Relaxed point defects in Al5Mo7N14 (Cm)

Each is one defect in a periodic cell, named by the atoms that it adds and removes. Nearby atoms may have rearranged, and its site needn't be the most stable one. Unless it was free, the lattice is the bulk crystal's, which may come from another functional.

O in place of one N atom (Al45Mo63N125O), relaxed in r2SCAN:
234
Lattice="-7.4383 -4.2949 0.0006 -14.8767 0 0.0012 1.6532 0 -35.6364" pbc="T T T"
N -16.577 -2.779 -34.44
N -11.618 -2.779 -34.44
N -6.659 -2.779 -34.44
N -14.098 -1.516 -34.44
N -9.139 -1.516 -34.44
N -4.18 -1.516 -34.441
N -11.472 0 -34.44
N -6.513 0 -34.44
N -1.554 0 -34.441
Mo -14.898 -2.903 -33.131
Mo -9.939 -2.903 -33.131
Mo -4.98 -2.903 -33.132
Mo -12.418 -1.392 -33.131
Mo -7.459 -1.392 -33.132
Mo -2.501 -1.392 -33.132
Mo -9.87 0 -33.132
Mo -4.911 0 -33.132
Mo 0.047 0 -33.132
N -16.576 -2.78 -31.822
N -11.617 -2.78 -31.822
N -6.658 -2.78 -31.823
N -14.096 -1.515 -31.822
N -9.138 -1.515 -31.823
N -4.179 -1.515 -31.823
N -11.472 0 -31.822
N -6.513 0 -31.823
N -1.554 0 -31.823
Al -18.18 -2.863 -30.625
Al -13.221 -2.863 -30.625
Al -8.262 -2.863 -30.626
Al -15.7 -1.432 -30.625
Al -10.741 -1.432 -30.625
Al -5.782 -1.431 -30.626
N -14.824 -2.778 -29.395
N -9.865 -2.778 -29.395
N -4.906 -2.778 -29.395
N -12.344 -1.517 -29.395
N -7.385 -1.517 -29.395
N -2.426 -1.517 -29.395
N -10.013 0 -29.395
N -5.054 0 -29.395
N -0.095 0 -29.396
Mo -16.501 -2.905 -28.093
Mo -11.542 -2.905 -28.093
Mo -6.583 -2.905 -28.094
Mo -14.022 -1.39 -28.093
Mo -9.063 -1.39 -28.093
Mo -4.104 -1.39 -28.093
Mo -11.615 0 -28.093
Mo -6.656 0 -28.093
Mo -1.698 0 -28.094
N -14.822 -2.776 -26.772
N -9.863 -2.776 -26.772
N -4.904 -2.777 -26.773
N -12.342 -1.518 -26.772
N -7.384 -1.519 -26.773
N -2.425 -1.519 -26.772
N -10.014 0 -26.773
N -5.055 0 -26.773
N -0.096 0 -26.774
Al -18.176 -2.865 -25.623
Al -13.218 -2.863 -25.627
Al -8.26 -2.865 -25.627
Al -15.698 -1.43 -25.626
Al -10.738 -1.429 -25.624
Al -5.78 -1.432 -25.627
N -16.57 -2.792 -24.3
N -11.61 -2.789 -24.301
N -6.651 -2.791 -24.305
N -14.089 -1.504 -24.304
N -9.132 -1.503 -24.301
N -4.172 -1.506 -24.302
N -11.48 0 -24.299
N -6.522 0 -24.305
N -1.564 0 -24.304
Al -14.907 -2.921 -23.484
Al -9.947 -2.922 -23.481
Al -4.99 -2.922 -23.48
Al -12.428 -1.373 -23.479
Al -7.469 -1.373 -23.484
Al -2.509 -1.373 -23.481
Al -9.849 0 -23.465
Al -4.888 0 -23.479
Al 0.07 0 -23.475
N -14.874 -2.855 -21.67
N -9.905 -2.864 -21.666
N -4.955 -2.878 -21.664
N -12.393 -1.416 -21.664
N -7.436 -1.44 -21.671
N -2.467 -1.431 -21.667
N -4.949 0 -21.666
N 0.006 0 -21.661
N -9.908 0 -21.646
Mo -16.5 -2.867 -20.424
Mo -11.553 -2.876 -20.417
Mo -6.595 -2.883 -20.41
Mo -14.034 -1.412 -20.409
Mo -9.062 -1.428 -20.424
Mo -4.115 -1.419 -20.418
Mo -11.598 0 -20.411
Mo -6.628 0 -20.421
Mo -1.67 0 -20.409
N -14.838 -2.794 -19.112
N -9.872 -2.775 -19.106
N -4.904 -2.8 -19.104
N -12.343 -1.495 -19.103
N -7.399 -1.5 -19.112
N -2.433 -1.519 -19.107
N -5.039 0 -19.108
N -0.078 0 -19.101
O -10.013 0 -19.042
Al -13.234 -2.872 -17.906
Al -8.261 -2.866 -17.901
Al -18.21 -2.818 -17.866
Al -10.772 -1.477 -17.867
Al -15.7 -1.428 -17.9
Al -5.796 -1.423 -17.906
N -16.586 -2.781 -16.69
N -11.63 -2.79 -16.681
N -6.663 -2.778 -16.687
N -14.102 -1.517 -16.686
N -9.148 -1.514 -16.691
N -4.191 -1.505 -16.682
N -11.471 0 -16.699
N -6.524 0 -16.686
N -1.562 0 -16.685
Mo -14.904 -2.9 -15.383
Mo -9.943 -2.901 -15.38
Mo -4.987 -2.9 -15.383
Mo -12.425 -1.395 -15.382
Mo -7.466 -1.395 -15.383
Mo -2.505 -1.394 -15.381
Mo -9.88 0 -15.384
Mo -4.924 0 -15.38
Mo 0.037 0 -15.384
N -16.582 -2.781 -14.078
N -11.624 -2.78 -14.077
N -6.665 -2.781 -14.079
N -14.103 -1.514 -14.079
N -9.144 -1.514 -14.079
N -4.186 -1.514 -14.077
N -11.481 0 -14.08
N -6.524 0 -14.078
N -1.562 0 -14.078
Al -18.187 -2.864 -12.866
Al -13.228 -2.863 -12.865
Al -8.269 -2.863 -12.866
Al -15.707 -1.432 -12.865
Al -10.749 -1.431 -12.866
Al -5.79 -1.432 -12.866
N -14.833 -2.78 -11.653
N -9.874 -2.78 -11.654
N -4.915 -2.781 -11.654
N -12.353 -1.514 -11.653
N -7.394 -1.515 -11.654
N -2.435 -1.515 -11.654
N -10.017 0 -11.654
N -5.058 0 -11.654
N -0.099 0 -11.654
Mo -4.114 -1.394 -10.35
Mo -1.7 0 -10.35
Mo -16.511 -2.901 -10.349
Mo -11.552 -2.901 -10.349
Mo -6.593 -2.901 -10.35
Mo -14.032 -1.394 -10.349
Mo -9.073 -1.394 -10.35
Mo -11.618 0 -10.349
Mo -6.659 0 -10.35
N -14.831 -2.78 -9.041
N -9.873 -2.78 -9.041
N -4.914 -2.78 -9.042
N -12.352 -1.515 -9.041
N -7.393 -1.515 -9.041
N -2.434 -1.515 -9.042
N -10.017 0 -9.042
N -5.058 0 -9.042
N -0.099 0 -9.042
Al -18.185 -2.864 -7.844
Al -13.226 -2.864 -7.844
Al -8.267 -2.864 -7.844
Al -15.705 -1.431 -7.844
Al -10.746 -1.431 -7.844
Al -5.787 -1.431 -7.845
N -16.574 -2.792 -6.617
N -11.615 -2.792 -6.617
N -6.656 -2.792 -6.618
N -14.094 -1.503 -6.617
N -9.135 -1.503 -6.617
N -4.176 -1.503 -6.618
N -11.489 0 -6.617
N -6.53 0 -6.617
N -1.571 0 -6.618
Mo -14.892 -2.886 -5.328
Mo -9.933 -2.886 -5.329
Mo -4.975 -2.886 -5.329
Mo -12.413 -1.409 -5.329
Mo -7.454 -1.409 -5.329
Mo -2.495 -1.409 -5.329
Mo -9.893 0 -5.324
Mo -4.934 0 -5.324
Mo 0.025 0 -5.324
N -16.531 -2.836 -3.923
N -11.572 -2.836 -3.924
N -6.613 -2.836 -3.924
N -14.051 -1.459 -3.924
N -9.092 -1.459 -3.924
N -4.133 -1.459 -3.924
N -11.572 0 -3.924
N -6.613 0 -3.924
N -1.654 0 -3.925
Mo -18.169 -2.887 -2.517
Mo -13.21 -2.887 -2.518
Mo -8.251 -2.887 -2.518
Mo -15.689 -1.408 -2.518
Mo -10.73 -1.408 -2.518
Mo -5.771 -1.408 -2.518
Mo -13.251 0 -2.523
Mo -8.292 0 -2.523
Mo -3.334 0 -2.524
N -16.487 -2.792 -1.228
N -11.529 -2.792 -1.229
N -6.57 -2.792 -1.229
N -14.008 -1.503 -1.228
N -9.049 -1.503 -1.229
N -4.09 -1.503 -1.229
N -11.655 0 -1.229
N -6.696 0 -1.23
N -1.737 0 -1.23
Al -14.877 -2.864 -0.003
Al -9.918 -2.864 -0.003
Al -4.959 -2.864 -0.004
Al -12.397 -1.431 -0.003
Al -7.438 -1.431 -0.004
Al -2.479 -1.431 -0.004
